Relaxed structures from a DFT study of an O vacancy holding one H in amorphous Ga-Zn oxide (Ga:Zn = 1:1)

They can include metastable forms and reference structures, such as a clean host or a free molecule. Learned potentials proposed many of the starting structures, and made any amorphous part.

A periodic cell (Ga36HO89Zn36, charge +1), relaxed in r2SCAN:
162
Lattice="12.613 0 0 0 12.613 0 0 0 12.613" pbc="T T T"
O 4.531 8.7 0.049
O 11.989 10.641 0.033
O 10.264 0.721 0.085
O 2.57 10.464 0.237
Zn 6.035 6.978 0.373
O 12.593 7.484 0.502
O 8.622 10.95 0.664
O 6.588 1.16 0.82
Zn 6.693 3.111 0.838
O 6.967 8.624 1.049
O 0.868 3.12 1.098
Zn 9.012 5.25 1.114
O 3.906 0.164 1.268
Zn 3.8 2.136 1.276
O 11.062 5.163 1.258
Zn 8.924 8.724 1.294
Zn 0.115 1.351 1.418
Zn 9.297 1.847 1.426
O 8.383 3.521 1.528
Ga 3.443 9.278 1.501
Ga 4.302 5.268 1.681
Ga 12.037 11.014 1.816
O 0.813 12.248 1.795
O 5.107 3.564 1.912
Ga 5.649 -0.001 1.96
O 11.121 2.137 2.191
O 5.696 6.357 2.234
Ga 0.484 7.879 2.213
O 8.725 6.742 2.371
O 2.315 8.132 2.433
Ga 8.825 11.516 2.428
Ga 11.449 3.877 2.523
O 2.723 5.165 2.475
Ga 1.816 3.629 2.59
Zn 2.518 12.3 2.599
O 12.465 9.525 2.828
Zn 6.58 9.566 2.842
O 6.841 11.53 2.845
O 10.693 11.711 2.783
O 4.619 9.705 2.863
O 8.775 0.732 3.005
O 2.734 2.049 2.951
O 8.755 9.666 2.999
Ga 7.114 6.69 3.349
Zn 10.396 6.4 3.437
O 12.324 6.746 3.472
O 5.333 1.068 3.595
O 0.348 4 3.641
Zn 10.736 0.853 3.682
Zn 5.743 3.772 3.708
O 10.24 4.42 3.874
Zn 7.186 0.636 4.136
H 12.397 1.182 4.165
O 2.896 11.359 4.2
Zn 2.506 7.709 4.34
O 6.942 8.241 4.376
Ga 3.814 1.725 4.486
O 6.892 5.191 4.47
Zn 8.507 4.045 4.591
Ga 4.231 10.206 4.626
Ga 0.52 5.561 4.663
Ga 8.872 8.883 4.65
Ga 12.367 9.948 4.653
O 9.533 7.185 4.979
O 4.494 3.39 5.123
O 10.598 9.745 5.102
O 7.519 2.478 5.165
O 2.19 6.012 5.16
O 0.904 8.702 5.376
O 0.068 11.501 5.532
O 10.357 1.745 5.596
Zn 12.295 0.833 5.746
O 2.612 1.161 5.668
Zn 10.877 3.607 5.678
O 3.596 8.727 5.662
O 5.639 10.615 5.731
Zn 1.926 12.014 5.769
O 7.865 12.451 5.907
Zn 3.259 4.712 6.06
O 12.173 4.939 6.11
Ga 8.688 1.44 6.28
Zn 5.942 2.718 6.416
Zn 6.382 5.665 6.35
Zn 6.54 8.898 6.379
O 8.371 9.607 6.361
O 9.249 4.595 6.515
Ga 9.275 6.448 6.617
Ga 2.014 9.24 6.699
Ga 10.023 10.184 6.725
Ga 6.243 12.039 6.73
O 5.296 1.027 6.902
O 7.582 6.978 7.102
O 4.553 5.808 7.194
O 0.344 1.232 7.43
O 2.412 3.691 7.435
O 2.324 10.896 7.354
Zn 2.226 1.767 7.462
O 6.52 4.122 7.558
Zn 4.08 7.637 7.578
O 10.755 6.865 7.73
Ga 11.924 5.407 7.843
O 8.524 1.869 8.032
Zn 8.387 3.821 8.13
O 5.643 8.631 8.142
O 2.279 8.162 8.158
O 10.941 9.979 8.214
O 6.003 11.879 8.576
O 11.206 3.921 8.672
Ga 5.054 4.71 8.723
O 3.067 0.584 8.81
Ga 4.887 0.852 8.78
Zn 12.253 2.198 8.845
O 0.789 5.827 8.845
Zn 7.066 7.466 8.974
Ga 10.699 8.255 8.969
Ga 1.947 4.329 9.052
Ga 2.393 11.517 9.097
O 4.798 2.83 9.163
Zn 5.506 10.191 9.347
Zn 9.086 0.894 9.498
Ga 1.165 7.536 9.486
O 8.993 7.899 9.628
Zn 11.658 11.341 9.636
O 6.212 5.832 9.732
O 11.038 0.807 9.77
O 3.444 5.042 9.884
O 1.143 2.972 9.977
O 8.726 4.24 10.02
O 12.192 8.329 10.037
O 0.892 11.303 10.13
O 3.726 10.69 10.224
Ga 10.554 4.26 10.381
O 10.004 10.892 10.552
O 6.78 9.384 10.689
Zn 8.707 9.507 10.789
O 5.014 0.807 10.856
Ga 7.187 4.809 10.902
O 2.298 7.543 10.927
O 8.125 0.215 10.963
Ga 4.607 2.684 10.976
O 10.98 5.9 11.111
Zn 3.106 9.201 11.319
Zn 9.31 6.861 11.357
Ga 11.445 1.417 11.487
Ga 2.906 5.881 11.485
O 11.376 3.216 11.594
O 6.19 3.443 11.601
Ga 6.547 0.319 11.794
Ga 1.312 3.022 11.855
O 1.263 5.045 11.904
O 0.572 1.083 12.02
Zn 11.716 8.863 11.975
Zn 3.899 11.819 12.038
Ga 9.457 11.869 11.988
Zn 0.977 11.652 12.109
O 3.221 2.813 12.154
O 7.766 5.981 12.228
O 9.791 8.487 12.249
Ga 6.159 9.653 12.391
Ga 12.232 5.747 12.515
O 4.373 5.854 12.555
O 5.766 11.41 12.592

A periodic cell (Ga36HO89Zn36, charge +1), relaxed in HSE06:
162
Lattice="12.613 0 0 0 12.613 0 0 0 12.613" pbc="T T T"
O 11.994 10.62 0.046
O 10.27 0.719 0.08
O 4.527 8.705 0.053
O 2.573 10.462 0.252
Zn 6.054 6.965 0.377
O 12.593 7.471 0.515
O 8.625 10.954 0.661
O 6.553 1.16 0.816
Zn 6.69 3.104 0.837
O 6.958 8.626 1.044
O 0.887 3.116 1.091
Zn 9.017 5.244 1.118
O 3.907 0.153 1.28
Zn 3.801 2.127 1.279
O 11.069 5.154 1.264
Zn 8.912 8.736 1.284
Zn 0.123 1.356 1.418
Zn 9.311 1.848 1.427
O 8.388 3.513 1.496
Ga 3.446 9.269 1.506
Ga 4.3 5.27 1.655
Ga 12.036 11.01 1.822
O 0.805 12.245 1.796
O 5.105 3.573 1.907
Ga 5.643 0.007 1.975
O 11.129 2.141 2.192
O 5.704 6.336 2.232
Ga 0.482 7.882 2.22
O 8.724 6.735 2.374
O 2.308 8.137 2.437
Ga 8.823 11.516 2.422
Ga 11.444 3.877 2.533
O 2.732 5.167 2.459
Ga 1.816 3.642 2.583
Zn 2.512 12.265 2.589
O 12.471 9.528 2.836
Zn 6.578 9.572 2.837
O 6.839 11.532 2.834
O 10.686 11.706 2.773
O 4.614 9.696 2.869
O 8.772 0.725 2.995
O 2.74 2.075 2.951
O 8.757 9.67 2.996
Ga 7.117 6.695 3.346
Zn 10.393 6.394 3.448
O 12.324 6.75 3.476
O 5.326 1.052 3.606
O 0.349 4.01 3.629
Zn 10.737 0.847 3.674
Zn 5.7 3.841 3.703
O 10.234 4.413 3.877
Zn 7.191 0.644 4.136
H 12.403 1.19 4.166
O 2.892 11.341 4.197
Zn 2.5 7.71 4.349
O 6.947 8.243 4.366
Ga 3.81 1.734 4.475
O 6.89 5.204 4.475
Zn 8.497 4.053 4.614
Ga 8.87 8.882 4.639
Ga 4.23 10.203 4.627
Ga 0.515 5.561 4.66
Ga 12.373 9.945 4.658
O 9.532 7.191 4.982
O 4.49 3.393 5.12
O 2.188 5.999 5.142
O 10.605 9.735 5.101
O 7.531 2.473 5.177
O 0.905 8.705 5.388
O 0.071 11.498 5.529
O 10.356 1.737 5.6
O 2.63 1.149 5.662
Zn 10.874 3.607 5.679
O 3.594 8.731 5.665
O 5.628 10.626 5.734
Zn 12.281 0.819 5.758
Zn 1.934 12.005 5.767
O 7.851 12.458 5.913
Zn 3.253 4.719 6.075
O 12.174 4.941 6.107
Ga 8.69 1.434 6.283
O 8.375 9.615 6.34
Zn 5.942 2.717 6.401
Zn 6.389 5.667 6.368
Zn 6.543 8.921 6.379
O 9.251 4.6 6.518
Ga 9.281 6.45 6.616
Ga 2.018 9.237 6.704
Ga 10.027 10.154 6.719
Ga 6.233 12.048 6.733
O 5.304 1.035 6.921
O 7.595 6.978 7.103
O 4.557 5.806 7.203
O 0.344 1.256 7.426
Zn 2.226 1.768 7.447
O 2.412 3.694 7.446
O 2.309 10.889 7.364
O 6.516 4.116 7.557
Zn 4.081 7.635 7.589
O 10.76 6.865 7.726
Ga 11.93 5.409 7.837
O 8.543 1.862 8.032
Zn 8.381 3.809 8.129
O 5.648 8.63 8.137
O 2.275 8.153 8.154
O 10.921 9.973 8.216
O 5.995 11.877 8.572
O 11.215 3.934 8.676
Ga 5.055 4.706 8.726
O 3.069 0.578 8.803
Ga 4.883 0.852 8.785
O 0.791 5.826 8.839
Zn 12.256 2.201 8.854
Zn 7.067 7.462 8.968
Ga 10.706 8.249 8.967
Ga 1.948 4.329 9.059
Ga 2.391 11.519 9.1
O 4.795 2.838 9.169
Zn 5.506 10.191 9.349
Zn 9.089 0.889 9.507
Ga 1.165 7.53 9.482
O 9.002 7.903 9.624
Zn 11.653 11.352 9.635
O 6.218 5.823 9.728
O 11.041 0.812 9.778
O 3.44 5.051 9.882
O 1.143 2.982 9.989
O 8.731 4.251 10.014
O 12.195 8.32 10.03
O 0.89 11.309 10.129
O 3.717 10.685 10.224
Ga 10.556 4.266 10.377
O 9.992 10.913 10.549
O 6.781 9.385 10.692
O 5.024 0.813 10.845
Zn 8.714 9.509 10.783
Ga 7.195 4.807 10.898
O 2.294 7.544 10.92
O 8.119 0.234 10.978
Ga 4.62 2.682 10.978
O 10.982 5.894 11.124
Zn 9.316 6.865 11.347
Zn 3.099 9.202 11.331
Ga 11.447 1.424 11.491
Ga 2.902 5.886 11.478
O 11.358 3.216 11.586
O 6.194 3.452 11.599
Ga 6.538 0.315 11.796
Ga 1.332 3.018 11.858
O 1.269 5.046 11.911
O 0.569 1.086 12.02
Zn 11.717 8.844 11.984
Ga 9.448 11.881 11.988
Zn 0.956 11.647 12.108
Zn 3.904 11.8 12.051
O 3.235 2.804 12.15
O 7.775 5.978 12.219
O 9.788 8.488 12.245
Ga 6.15 9.649 12.384
Ga 12.236 5.737 12.522
O 4.37 5.869 12.545
O 5.768 11.404 12.577
